Relaxed point defects in MoTa2N3 (P-62m)

Each is one defect in a periodic cell, named by the atoms that it adds and removes. Nearby atoms may have rearranged, and its site needn't be the most stable one. Unless it was free, the lattice is the bulk crystal's, which may come from another functional.

Cu in place of one Ta atom (CuMo12N36Ta23), relaxed in r2SCAN:
72
Lattice="-2.5291 4.3806 -8.5792 2.5291 -4.3806 -8.5792 -5.0583 -8.7612 0" pbc="T T T"
N -0.863 -1.497 -15.724
N -3.318 -5.833 -15.64
Mo -2.51 -4.394 -14.295
Ta -2.529 -1.469 -14.299
Mo -0.015 -0.002 -14.294
N -3.338 -8.761 -12.863
N -5.913 -7.265 -12.87
N -3.39 -5.86 -12.871
N -0.809 -4.386 -12.869
N -3.377 -2.896 -12.869
N -0.856 -1.487 -12.868
Ta -2.526 -10.217 -11.382
Mo -5.051 -8.74 -11.441
Ta -2.541 -7.288 -11.439
Ta -5.06 -5.828 -11.449
Mo -2.525 -4.38 -11.432
Ta -5.041 -2.91 -11.439
Ta 0.002 -2.936 -11.436
Ta -2.517 -1.461 -11.436
Ta -2.524 1.461 -11.441
N -3.398 -8.716 -10.094
N 1.669 -2.963 -10.093
N -5.916 -7.255 -10.014
N -0.882 -7.27 -9.995
N -3.39 -5.861 -10.003
N -5.851 -4.357 -9.998
N -0.812 -4.386 -10.002
N -3.379 -2.893 -10
N -0.844 -1.509 -9.997
N -3.322 -0.004 -10.012
Cu -2.524 -10.218 -8.576
Mo 0.001 -8.75 -8.578
Ta -2.546 -7.329 -8.578
Ta -0.008 -5.854 -8.578
Ta -5.062 -5.821 -8.578
Mo -7.575 -4.38 -8.578
Mo -2.526 -4.379 -8.578
Ta -5.073 -2.887 -8.578
Ta 0.042 -2.918 -8.578
Ta -2.509 -1.462 -8.578
Mo -0.007 -0.003 -8.578
Ta -2.524 1.461 -8.578
N -0.882 -7.27 -7.161
N -3.39 -5.861 -7.153
N -5.851 -4.357 -7.157
N -0.812 -4.386 -7.154
N -3.379 -2.893 -7.155
N -0.844 -1.509 -7.159
N -3.398 -8.716 -7.062
N -5.916 -7.255 -7.142
N 1.669 -2.964 -7.062
N -3.323 -0.004 -7.144
Ta -2.526 -10.217 -5.773
Mo -5.051 -8.74 -5.715
Ta -2.541 -7.288 -5.717
Ta -5.06 -5.828 -5.707
Mo -2.525 -4.38 -5.724
Ta -5.041 -2.91 -5.717
Ta 0.002 -2.936 -5.719
Ta -2.517 -1.461 -5.719
Ta -2.524 1.46 -5.715
N -3.338 -8.761 -4.292
N -5.913 -7.265 -4.285
N -3.39 -5.86 -4.285
N -0.809 -4.386 -4.287
N -3.377 -2.896 -4.287
N -0.856 -1.487 -4.288
Mo -2.51 -4.394 -2.861
Ta -2.529 -1.469 -2.857
Mo -0.015 -0.002 -2.862
N -3.318 -5.833 -1.516
N -0.863 -1.497 -1.432

Cu in place of one Mo atom (CuMo11N36Ta24), relaxed in r2SCAN:
72
Lattice="-2.5291 4.3806 -8.5792 2.5291 -4.3806 -8.5792 -5.0583 -8.7612 0" pbc="T T T"
N -3.392 -5.875 -15.741
N -0.88 -1.524 -15.648
Mo -2.529 -4.383 -14.293
Ta -0.011 -2.922 -14.3
Ta -2.526 -1.471 -14.3
Mo -0.001 0.002 -14.332
N -3.331 -8.758 -12.861
N -3.383 -5.867 -12.867
N -0.815 -4.385 -12.87
N -3.387 -2.895 -12.869
N -0.867 -1.494 -12.861
N -0.862 1.492 -12.864
Mo -0.002 0.004 -11.455
Ta -2.54 -10.219 -11.437
Ta -2.529 -7.301 -11.437
Ta -5.051 -5.832 -11.437
Mo -2.527 -4.382 -11.444
Ta -5.05 -2.929 -11.437
Ta 0.003 -2.91 -11.437
Ta -2.529 -1.46 -11.437
N -5.828 -4.381 -10.089
N 1.649 -2.856 -10.089
N -3.351 -8.754 -10.011
N -0.861 -7.285 -10.01
N -3.377 -5.865 -10.01
N -0.803 -4.381 -9.997
N -3.377 -2.897 -10.01
N -0.86 -1.474 -10.011
N -3.349 -0.008 -10.01
N -0.862 1.493 -9.997
Ta -2.525 -10.226 -8.579
Ta -2.529 -7.302 -8.579
Ta -5.066 -5.842 -8.579
Ta 0.002 -5.833 -8.579
Mo -2.513 -4.38 -8.579
Ta -5.066 -2.919 -8.579
Ta 0.002 -2.926 -8.579
Ta -2.529 -1.461 -8.579
Mo -0.009 0.015 -8.579
Ta -2.524 1.466 -8.579
N -0.803 -4.381 -7.162
N -0.862 1.493 -7.161
N -3.351 -8.754 -7.147
N -0.861 -7.285 -7.148
N -3.377 -5.865 -7.148
N -5.828 -4.381 -7.069
N -3.377 -2.897 -7.148
N 1.649 -2.856 -7.07
N -0.86 -1.474 -7.147
N -3.349 -0.008 -7.148
Ta -2.54 -10.219 -5.721
Ta -2.529 -7.301 -5.721
Ta -5.051 -5.832 -5.721
Mo -2.527 -4.382 -5.714
Ta -5.05 -2.929 -5.721
Ta 0.003 -2.91 -5.721
Ta -2.529 -1.46 -5.721
Mo -0.002 0.004 -5.703
N -3.331 -8.758 -4.297
N -3.383 -5.867 -4.291
N -0.815 -4.385 -4.288
N -3.387 -2.895 -4.29
N -0.867 -1.494 -4.297
N -0.862 1.492 -4.294
Mo -2.529 -4.383 -2.865
Ta -0.011 -2.922 -2.858
Ta -2.526 -1.471 -2.858
Mo -0.001 0.002 -2.826
N -0.88 -1.524 -1.51
N -3.392 -5.875 -1.418
Mo -2.538 -4.395 0
Cu 0 0 0

Cu in place of one N atom (CuMo12N35Ta24), relaxed in r2SCAN:
72
Lattice="-2.5291 4.3806 -8.5792 2.5291 -4.3806 -8.5792 -5.0583 -8.7612 0" pbc="T T T"
N -3.363 -5.822 -15.728
N -0.894 -1.492 -15.728
Ta -2.483 -7.235 -14.256
Ta -5.052 -5.845 -14.301
Mo -2.524 -4.369 -14.299
Mo -0.115 0 -14.211
N -0.807 -4.384 -12.868
N -3.381 -2.897 -12.867
N -3.342 -8.76 -12.821
N -3.389 -5.847 -12.844
N -0.874 -1.514 -12.843
N -0.876 1.514 -12.845
Ta -2.531 -10.211 -11.431
Mo -5.052 -8.761 -11.425
Ta -2.527 -7.304 -11.43
Ta -5.06 -5.831 -11.447
Mo -2.513 -4.381 -11.441
Ta -0.003 -2.927 -11.44
Ta -2.529 -1.461 -11.437
Ta -2.532 1.454 -11.438
N -5.871 -4.379 -10.057
N -3.335 -8.759 -9.999
N -0.852 -7.278 -10.011
N -3.359 -5.866 -10.032
N -0.817 -4.383 -10.017
N -3.359 -2.894 -10.034
N 1.653 -2.866 -10.032
N -0.856 -1.487 -10.008
N -3.337 -0.003 -10.01
N -0.865 1.47 -10.03
Mo 2.415 -4.38 -8.667
Ta -2.523 -10.226 -8.577
Mo 0.005 -8.749 -8.579
Ta -2.513 -7.311 -8.576
Ta -5.012 -5.905 -8.621
Ta -0.011 -5.847 -8.578
Mo -2.529 -4.38 -8.582
Ta -5.012 -2.855 -8.622
Ta -0.011 -2.915 -8.577
Ta -2.514 -1.449 -8.577
Mo 0.002 -0.013 -8.577
Ta -2.523 1.465 -8.579
N -3.331 -8.769 -7.149
N -0.855 -7.281 -7.149
N -3.366 -5.901 -7.149
Cu -6.003 -4.38 -7.149
N -0.841 -4.382 -7.149
N -3.366 -2.86 -7.149
N 1.634 -2.89 -7.149
N -0.856 -1.482 -7.149
N -3.331 0.007 -7.149
N -0.835 1.444 -7.149
Ta -2.513 -7.311 -5.723
Ta -5.012 -5.905 -5.678
Ta -0.011 -5.847 -5.721
Mo -2.529 -4.38 -5.716
Ta -0.011 -2.915 -5.722
Ta -2.514 -1.449 -5.721
Mo 0.002 -0.013 -5.722
Ta -2.523 1.465 -5.72
N -3.335 -8.759 -4.3
N -3.359 -5.866 -4.267
N -0.817 -4.383 -4.281
N -3.359 -2.894 -4.264
N -0.856 -1.487 -4.29
N -0.865 1.47 -4.269
Mo -5.052 -8.761 -2.873
Ta -2.527 -7.304 -2.869
Mo -2.513 -4.381 -2.857
Ta -2.529 -1.461 -2.861
N -3.389 -5.847 -1.454
N -0.874 -1.514 -1.456
